Relaxed surfaces of ScMnPt6 (Fm-3m)

Miller indices refer to the conventional cell with roughly a = 7.9 Å. A slab's termination, or an adsorbate's site, needn't be the most stable one. Unless it was free, the lattice is the bulk crystal's, which may come from another functional.

A (111) slab (6 Mn, 36 Pt and 6 Sc atoms), relaxed in r2SCAN with the first 16 atoms held:
48
Lattice="5.5842 0 0 0 9.6657 0 0 0 26.2949" pbc="T T F"
Pt 0 1.607 12.008
Sc 2.792 1.607 12.008
Pt 1.396 4.023 12.008
Pt 4.188 4.023 12.008
Sc 0 6.439 12.008
Pt 2.792 6.439 12.008
Pt 1.396 8.856 12.008
Pt 4.188 8.856 12.008
Pt 1.396 2.41 14.287
Pt 4.188 2.41 14.287
Pt 0 4.826 14.287
Mn 2.792 4.826 14.287
Pt 1.396 7.243 14.287
Pt 4.188 7.243 14.287
Mn 0 9.659 14.287
Pt 2.792 9.659 14.287
Sc 2.792 4.83 7.358
Sc 0 9.663 7.358
Pt 1.372 2.429 7.494
Pt 4.212 2.429 7.494
Pt 0 4.801 7.496
Pt 1.42 7.262 7.494
Pt 4.164 7.262 7.494
Pt 2.792 9.633 7.496
Pt 1.391 0.8 9.741
Pt 4.193 0.8 9.741
Mn 0 3.218 9.717
Pt 2.792 3.224 9.74
Pt 1.401 5.633 9.741
Pt 4.183 5.633 9.741
Pt 0 8.057 9.74
Mn 2.792 8.051 9.717
Pt 1.395 0.797 16.544
Pt 4.189 0.797 16.544
Pt 2.792 3.214 16.55
Pt 1.397 5.63 16.544
Pt 4.187 5.63 16.544
Pt 0 8.047 16.55
Sc 0 3.214 16.625
Sc 2.792 8.047 16.625
Pt 0 1.616 18.83
Mn 2.792 1.597 18.81
Pt 1.386 4.014 18.827
Pt 4.198 4.014 18.827
Mn 0 6.429 18.81
Pt 2.792 6.449 18.83
Pt 1.406 8.847 18.827
Pt 4.178 8.847 18.827

A (331) slab (12 Mn, 72 Pt and 12 Sc atoms), relaxed in r2SCAN with the first 32 atoms held:
96
Lattice="5.5842 0 0 0 24.3179 0 0 0 24.8641" pbc="T T F"
Pt 0 3.198 11.073
Sc 2.792 3.198 11.073
Pt 1.396 9.278 11.073
Pt 4.188 9.278 11.073
Sc 0 15.357 11.073
Pt 2.792 15.357 11.073
Pt 1.396 21.437 11.073
Pt 4.188 21.437 11.073
Pt 1.396 0.958 11.979
Pt 4.188 0.958 11.979
Pt 0 7.037 11.979
Mn 2.792 7.037 11.979
Pt 1.396 13.117 11.979
Pt 4.188 13.117 11.979
Mn 0 19.196 11.979
Pt 2.792 19.196 11.979
Pt 1.396 4.797 12.885
Pt 4.188 4.797 12.885
Pt 0 10.877 12.885
Sc 2.792 10.877 12.885
Pt 1.396 16.956 12.885
Pt 4.188 16.956 12.885
Sc 0 23.036 12.885
Pt 2.792 23.036 12.885
Mn 0 2.557 13.791
Pt 2.792 2.557 13.791
Pt 1.396 8.636 13.791
Pt 4.188 8.636 13.791
Pt 0 14.716 13.791
Mn 2.792 14.716 13.791
Pt 1.396 20.795 13.791
Pt 4.188 20.795 13.791
Sc 2.792 12.151 7.5
Sc 0 24.31 7.5
Pt 1.38 5.976 7.575
Pt 4.204 5.976 7.575
Pt 1.412 18.135 7.575
Pt 4.172 18.135 7.575
Pt 0 12.104 7.655
Pt 2.792 24.263 7.655
Mn 0 3.832 8.394
Pt 2.792 3.778 8.404
Pt 1.393 9.955 8.357
Pt 4.191 9.955 8.357
Pt 0 15.937 8.404
Mn 2.792 15.991 8.394
Pt 1.399 22.114 8.357
Pt 4.186 22.114 8.357
Pt 1.38 1.642 9.176
Pt 4.204 1.642 9.176
Sc 0 7.682 9.157
Pt 2.792 7.737 9.208
Pt 1.412 13.801 9.176
Pt 4.172 13.801 9.176
Sc 2.792 19.841 9.157
Pt 0 19.896 9.208
Pt 1.402 5.465 10.213
Pt 4.182 5.465 10.213
Mn 0 11.501 10.206
Pt 2.792 11.559 10.153
Pt 1.39 17.624 10.213
Pt 4.195 17.624 10.213
Pt 0 23.718 10.153
Mn 2.792 23.66 10.206
Pt 1.396 0.292 14.665
Pt 4.188 0.292 14.665
Sc 0 6.41 14.717
Pt 2.792 6.376 14.678
Pt 1.396 12.451 14.665
Pt 4.188 12.451 14.665
Pt 0 18.535 14.678
Sc 2.792 18.569 14.717
Pt 2.792 10.173 15.628
Pt 0 22.331 15.628
Pt 1.406 4.098 15.673
Pt 4.178 4.098 15.673
Mn 0 10.205 15.656
Pt 1.386 16.257 15.673
Pt 4.198 16.257 15.673
Mn 2.792 22.364 15.656
Pt 0 1.946 16.474
Pt 1.392 7.993 16.514
Pt 4.193 7.993 16.514
Pt 2.792 14.105 16.474
Pt 1.401 20.152 16.514
Pt 4.184 20.152 16.514
Sc 2.792 1.907 16.563
Sc 0 14.066 16.563
Pt 0 5.804 17.241
Pt 2.792 17.963 17.241
Mn 2.792 5.792 17.271
Pt 1.375 11.873 17.284
Pt 4.21 11.873 17.284
Mn 0 17.951 17.271
Pt 1.418 24.032 17.284
Pt 4.167 24.032 17.284

A (211) slab (8 Mn, 48 Pt and 8 Sc atoms, net moment 0.2 μB), relaxed in r2SCAN with the first 24 atoms held:
64
Lattice="5.5842 0 0 0 13.6739 0 0 0 26.9821" pbc="T T F"
Pt 1.396 4.55 11.477
Pt 4.188 4.55 11.477
Pt 1.396 11.387 11.477
Pt 4.188 11.387 11.477
Mn 0 6.828 12.283
Pt 2.792 6.828 12.283
Sc 0 13.665 12.283
Pt 2.792 13.665 12.283
Pt 1.396 2.269 13.088
Pt 4.188 2.269 13.088
Pt 1.396 9.106 13.088
Pt 4.188 9.106 13.088
Pt 0 4.547 13.894
Sc 2.792 4.547 13.894
Pt 0 11.384 13.894
Mn 2.792 11.384 13.894
Pt 1.396 6.826 14.699
Pt 4.188 6.826 14.699
Pt 1.396 13.662 14.699
Pt 4.188 13.662 14.699
Mn 0 2.267 15.505
Pt 2.792 2.267 15.505
Sc 0 9.104 15.505
Pt 2.792 9.104 15.505
Sc 2.792 13.649 7.508
Pt 0 0.128 7.574
Mn 2.792 6.896 7.633
Pt 0 6.984 7.576
Pt 1.449 2.31 8.318
Pt 4.136 2.31 8.318
Pt 1.424 9.197 8.304
Pt 4.16 9.197 8.304
Sc 0 4.597 8.869
Mn 0 11.435 8.941
Pt 2.792 11.413 8.938
Pt 2.792 4.544 8.998
Pt 1.39 6.799 9.899
Pt 4.194 6.799 9.899
Pt 1.404 13.623 9.878
Pt 4.181 13.623 9.878
Sc 2.792 9.119 10.646
Pt 0 2.283 10.686
Mn 2.792 2.273 10.684
Pt 0 9.123 10.693
Pt 1.385 4.511 16.299
Pt 4.199 4.511 16.299
Pt 1.391 11.364 16.283
Pt 4.193 11.364 16.283
Pt 0 0.036 17.07
Mn 2.792 6.814 17.071
Pt 0 6.85 17.074
Sc 2.792 13.649 17.116
Pt 1.38 2.284 17.988
Pt 4.204 2.284 17.988
Pt 1.384 9.117 17.963
Pt 4.2 9.117 17.963
Pt 2.792 4.528 18.701
Mn 0 11.346 18.677
Pt 2.792 11.329 18.706
Sc 0 4.525 18.795
Pt 1.424 6.735 19.359
Pt 4.16 6.735 19.359
Pt 1.405 13.546 19.373
Pt 4.179 13.546 19.373
